Relaxed surfaces of Ni10V3Cu5Pb2 (Amm2)

Miller indices refer to the conventional cell with roughly a = 3.5 Å, b = 3.5 Å, c = 84.6 Å. A slab's termination, or an adsorbate's site, needn't be the most stable one. Unless it was free, the lattice is the bulk crystal's, which may come from another functional.

A (1 1 13) slab (50 Cu, 100 Ni, 20 Pb and 30 V atoms), relaxed in r2SCAN with the first 83 atoms held:
200
Lattice="4.9633 0 0 -1.216 45.369 0 0 0 27.4386" pbc="T T F"
Pb 2.478 34.216 11.381
V 0 41.256 11.404
Ni 2.482 41.262 11.406
Cu -0.011 20.522 11.483
Cu 2.47 20.532 11.486
Ni 1.22 3.402 11.608
V 3.701 3.403 11.608
V 1.224 10.908 11.808
Ni 3.705 10.912 11.809
Pb -0.008 28.65 11.919
Cu 1.227 18.391 11.999
Cu 3.709 18.367 11.99
Ni 1.239 39.231 11.962
Ni 3.721 39.231 11.962
Ni -0.023 1.307 12.138
Ni 2.459 1.306 12.138
Ni -0.019 8.811 12.338
Ni 2.463 8.811 12.338
Cu 1.231 26.103 12.278
Cu 3.713 26.113 12.282
Pb -0.004 36.852 12.384
Ni -0.015 16.259 12.516
Ni 2.466 16.256 12.515
Ni 0 44.572 12.666
V 2.482 44.578 12.668
Cu -0.011 23.95 12.786
Cu 2.47 23.965 12.792
V 1.22 6.714 12.868
Ni 3.701 6.715 12.868
Pb 2.474 31.115 12.857
Ni 1.224 14.241 13.076
V 3.705 14.215 13.066
Ni 1.239 42.487 13.2
Ni 3.721 42.487 13.2
Cu 1.227 21.804 13.298
Cu 3.709 21.794 13.294
Ni -0.023 4.618 13.398
Ni 2.459 4.618 13.398
Ni -0.019 12.117 13.596
Ni 2.463 12.117 13.596
Pb -0.008 33.333 13.701
Ni -0.004 40.379 13.726
V 2.478 40.374 13.724
Cu -0.015 19.65 13.806
Cu 2.466 19.64 13.802
V 1.216 2.52 13.928
Ni 3.698 2.519 13.927
Ni 1.22 10.029 14.129
V 3.701 10.026 14.128
Pb 2.47 27.767 14.239
Cu 1.224 17.485 14.31
Cu 3.705 17.508 14.319
Ni 1.235 38.349 14.281
Ni 3.717 38.349 14.281
Ni 2.455 0.424 14.458
Ni 4.937 0.424 14.458
Cu 1.227 25.231 14.601
Cu 3.709 25.221 14.597
Ni -0.023 7.929 14.657
Ni 2.459 7.928 14.657
Pb 2.474 35.97 14.704
Ni -0.019 15.374 14.834
Ni 2.463 15.377 14.835
V -0.004 43.695 14.987
Ni 2.478 43.69 14.985
Cu -0.015 23.083 15.112
Cu 2.466 23.067 15.106
Ni 1.216 5.833 15.188
V 3.698 5.832 15.187
Pb -0.011 30.232 15.176
V 1.22 13.333 15.385
Ni 3.701 13.359 15.395
Ni 1.235 41.605 15.52
Ni 3.717 41.604 15.519
Cu 1.224 20.912 15.614
Cu 3.705 20.921 15.617
Ni -0.027 3.735 15.717
Ni 2.455 3.735 15.717
Ni -0.023 11.235 15.915
Ni 2.459 11.235 15.915
Pb 2.47 32.451 16.02
V -0.008 39.492 16.043
Ni 2.474 39.497 16.045
Pb 0.027 30.276 7.349
Cu 1.241 27.82 7.719
Cu 3.757 27.823 7.72
Ni -0.024 10.51 7.855
Ni 2.475 10.511 7.855
Cu 0.01 25.702 8.149
Ni 3.705 8.442 8.239
Cu 2.492 25.714 8.166
Pb 2.448 32.887 8.275
V 1.223 8.448 8.379
Ni 1.228 15.935 8.517
V 3.709 15.896 8.611
Cu 1.245 23.58 8.655
Cu 3.721 23.58 8.659
Ni -0.055 6.388 8.812
Ni 2.5 6.389 8.812
Ni 0 13.891 8.987
Ni 2.454 13.891 8.986
Cu -0.003 21.439 9.16
Cu 2.475 21.438 9.16
Ni 0 42.21 9.191
Ni 3.702 4.256 9.305
Pb -0.005 34.983 9.251
V 2.483 42.2 9.304
V 1.221 4.292 9.401
Ni 1.225 11.817 9.438
V 3.706 11.792 9.54
Pb 2.493 29.58 9.53
Cu 1.231 19.269 9.639
Cu 3.713 19.303 9.635
Ni 1.209 40.226 9.628
Ni 3.754 40.225 9.628
Ni -0.055 2.218 9.87
Ni 2.494 2.219 9.87
Cu 1.251 26.965 9.987
Cu 3.724 26.955 9.984
Pb 2.478 37.884 9.955
Ni -0.014 9.67 10.072
Ni 2.46 9.669 10.072
Ni 2.478 17.193 10.149
Ni -0.022 17.192 10.15
Ni 3.7 0.111 10.345
V 1.218 0.12 10.424
Pb -0.025 31.903 10.424
V 3.704 7.586 10.509
Cu -0.001 24.83 10.475
Cu 2.477 24.817 10.474
Ni 1.222 7.557 10.562
V 1.227 15.116 10.698
Ni 3.708 15.127 10.741
Ni 1.242 43.419 10.878
Ni 3.723 43.419 10.878
Cu 1.232 22.669 10.971
Cu 3.716 22.681 10.974
Ni -0.023 5.481 11.107
Ni 2.464 5.481 11.107
Ni -0.01 12.993 11.296
Ni 2.46 12.994 11.296
Cu -0.017 18.749 16.133
Cu 2.464 18.752 16.132
V 3.695 1.648 16.305
Ni 1.213 1.659 16.255
V 1.217 9.129 16.5
Ni 3.699 9.163 16.463
Cu 1.222 16.616 16.638
Cu 3.703 16.595 16.643
Ni 1.228 37.479 16.611
Ni 3.721 37.479 16.611
Pb -0.008 26.668 16.655
Ni 1.239 44.944 16.749
Ni 3.716 44.944 16.749
Cu 1.229 24.183 16.934
Cu 3.703 24.183 16.938
Ni -0.03 7.014 17.005
Ni 2.461 7.014 17.005
Ni -0.023 14.484 17.143
Ni 2.462 14.481 17.146
Pb -0.007 35.086 17.135
V 2.476 42.849 17.339
Ni -0.005 42.872 17.289
V 1.214 4.931 17.425
Pb 2.473 29.343 17.352
Ni 3.696 4.935 17.501
Cu -0.017 22.08 17.461
Cu 2.465 22.081 17.452
Ni 1.218 12.416 17.721
V 3.699 12.424 17.684
Ni 1.233 40.789 17.788
Ni 3.718 40.789 17.788
Cu 3.704 19.955 17.947
Ni -0.059 2.839 18.005
Ni 2.485 2.84 18.005
Cu 1.222 19.951 17.96
Pb -0.015 31.534 18.149
Ni -0.005 10.332 18.223
Ni 2.439 10.332 18.223
V 2.475 38.643 18.329
Ni -0.007 38.721 18.373
V 1.212 0.756 18.458
Cu -0.02 17.82 18.462
Cu 2.462 17.82 18.463
Ni 3.694 0.794 18.568
V 3.698 8.294 18.573
Ni 1.217 8.301 18.678
Cu 1.219 15.685 18.932
Ni 1.219 36.773 18.947
Ni 3.731 36.772 18.947
Cu 3.7 15.678 18.986
Ni 1.272 44.037 19.047
Ni 3.681 44.036 19.047
Ni -0.047 13.567 19.355
Ni 2.481 13.569 19.357
Pb 2.474 34.532 19.37
V -0.006 41.969 19.479
Ni 2.476 41.986 19.611
Ni 1.246 39.917 20.02
Ni 3.704 39.917 20.02
